Relaxed surfaces of Ti5C4N (I4/m)

Miller indices refer to the conventional cell with roughly a = 6.8 Å, c = 4.3 Å. A slab's termination, or an adsorbate's site, needn't be the most stable one. Unless it was free, the lattice is the bulk crystal's, which may come from another functional.

A (310) slab (20 C, 5 N and 25 Ti atoms), relaxed in r2SCAN:
50
Lattice="4.3053 0 0 2.1527 10.7691 0 0 0 23.3297" pbc="T T F"
C 4.305 2.161 7.334
C 4.305 6.445 7.326
C 2.153 8.613 7.327
C 2.153 0.009 7.351
N 2.153 4.309 7.381
Ti 4.305 8.61 7.433
Ti 0 0 7.467
Ti 2.153 2.175 7.457
Ti 4.305 4.311 7.464
Ti 2.153 6.439 7.452
N 0 0.002 9.483
C 2.153 2.148 9.501
Ti 4.305 2.159 9.544
Ti 2.153 4.31 9.548
C 4.305 4.307 9.497
C 2.153 6.462 9.503
Ti 2.153 8.608 9.531
C 4.305 8.619 9.496
Ti 4.305 10.767 9.529
Ti 4.305 6.462 9.552
C 2.153 0 11.658
Ti 4.305 0.004 11.661
Ti 2.153 2.15 11.668
C 4.305 2.153 11.672
C 2.153 4.316 11.675
Ti 4.305 4.301 11.672
Ti 2.153 6.461 11.665
N 4.305 6.461 11.665
C 2.153 8.607 11.655
Ti 4.305 8.622 11.658
C 4.305 0.006 13.829
N 2.153 2.152 13.847
Ti 4.305 2.156 13.801
Ti 2.153 4.315 13.799
C 4.305 4.304 13.834
C 2.153 6.461 13.827
Ti 4.305 6.461 13.778
Ti 2.153 8.613 13.781
C 4.305 8.616 13.833
Ti 4.305 10.764 13.785
Ti 2.153 2.153 15.863
Ti 4.305 4.313 15.897
Ti 2.153 6.484 15.878
N 2.153 8.614 15.949
Ti 4.305 8.612 15.865
Ti 2.153 10.748 15.873
C 4.305 2.144 15.979
C 2.153 4.31 16.003
C 4.305 6.478 16.004
C 4.305 10.762 15.996

A (001) slab (20 C, 5 N and 25 Ti atoms), relaxed in r2SCAN:
50
Lattice="6.811 0 0 0 6.811 0 0 0 23.3107" pbc="T T F"
C 2.729 1.362 7.327
C 5.449 2.729 7.327
C 1.362 4.082 7.327
C 4.082 5.449 7.327
N 0 0 7.371
Ti 4.778 0.677 7.441
Ti 0.677 2.033 7.441
Ti 6.134 4.778 7.441
Ti 2.033 6.134 7.441
Ti 3.406 3.406 7.466
Ti 0 0 9.543
C 4.773 0.681 9.488
Ti 2.72 1.36 9.529
C 0.681 2.038 9.488
Ti 5.451 2.72 9.529
N 3.406 3.406 9.484
Ti 1.36 4.091 9.529
C 6.13 4.773 9.488
Ti 4.091 5.451 9.529
C 2.038 6.13 9.488
N 0 0 11.655
Ti 4.766 0.683 11.655
C 2.726 1.367 11.655
Ti 0.683 2.045 11.655
C 5.444 2.726 11.655
Ti 3.406 3.406 11.655
C 1.367 4.085 11.655
Ti 6.128 4.766 11.655
C 4.085 5.444 11.655
Ti 2.045 6.128 11.655
Ti 0 0 13.767
C 4.773 0.681 13.823
Ti 2.72 1.36 13.782
C 0.681 2.038 13.823
Ti 5.451 2.72 13.782
N 3.406 3.406 13.826
Ti 1.36 4.091 13.782
C 6.13 4.773 13.823
Ti 4.091 5.451 13.782
C 2.038 6.13 13.823
Ti 3.406 3.406 15.845
N 0 0 15.94
Ti 4.778 0.677 15.87
Ti 0.677 2.033 15.87
Ti 6.134 4.778 15.87
Ti 2.033 6.134 15.87
C 2.729 1.362 15.984
C 5.449 2.729 15.984
C 1.362 4.082 15.984
C 4.082 5.449 15.984
